Relaxed crystal structures

SrPtGe2 (Immm), relaxed in r2SCAN:
{"group": "Immm", "cell": {"a": 4.562, "b": 9.002, "c": 16.401}, "sites": [["Sr", "4g", 0, 0.2497, 0], ["Sr", "4i", 0, 0, 0.203], ["Pt", "8l", 0, 0.248, 0.3504], ["Ge", "4i", 0, 0, 0.421], ["Ge", "4j", 0.5, 0, 0.0744], ["Ge", "8l", 0, 0.3508, 0.1959]]}

SrPtGe2 (Cmcm), relaxed in r2SCAN:
{"group": "Cmcm", "cell": {"a": 4.175, "b": 11.754, "c": 7.038}, "sites": [["Sr", "4c", 0, 0.0654, 0.25], ["Pt", "4c", 0, 0.7925, 0.25], ["Ge", "8f", 0, 0.3398, 0.0509]]}

Ba2PtZn (R3m), relaxed in r2SCAN:
{"group": "R3m", "cell": {"a": 4.538, "c": 25.441}, "sites": [["Ba", "3a", 0, 0, 0], ["Ba", "3a", 0, 0, 0.1642], ["Pt", "3a", 0, 0, 0.4151], ["Zn", "3a", 0, 0, 0.7489]]}

Ba2PtZn (Amm2), relaxed in r2SCAN:
{"group": "Amm2", "cell": {"a": 4.572, "b": 4.652, "c": 12.389}, "sites": [["Ba", "2a", 0, 0, 0], ["Ba", "2b", 0.5, 0, 0.2762], ["Pt", "2a", 0, 0, 0.6854], ["Zn", "2b", 0.5, 0, 0.5863]]}

K2PtAs (Cmcm), relaxed in r2SCAN:
{"group": "Cmcm", "cell": {"a": 9.884, "b": 7.672, "c": 5.75}, "sites": [["K", "8g", 0.1723, 0.346, 0.25], ["Pt", "4a", 0, 0, 0], ["As", "4c", 0, 0.745, 0.25]]}

Li2BaPt (R3m), relaxed in r2SCAN:
{"group": "R3m", "cell": {"a": 4.502, "c": 16.756}, "sites": [["Li", "3a", 0, 0, 0], ["Li", "3a", 0, 0, 0.2995], ["Ba", "3a", 0, 0, 0.4821], ["Pt", "3a", 0, 0, 0.6834]]}

Ca2PtZn (Amm2), relaxed in r2SCAN:
{"group": "Amm2", "cell": {"a": 4.304, "b": 4.212, "c": 10.744}, "sites": [["Ca", "2a", 0, 0, 0], ["Ca", "2b", 0.5, 0, 0.2853], ["Pt", "2a", 0, 0, 0.7071], ["Zn", "2b", 0.5, 0, 0.5827]]}
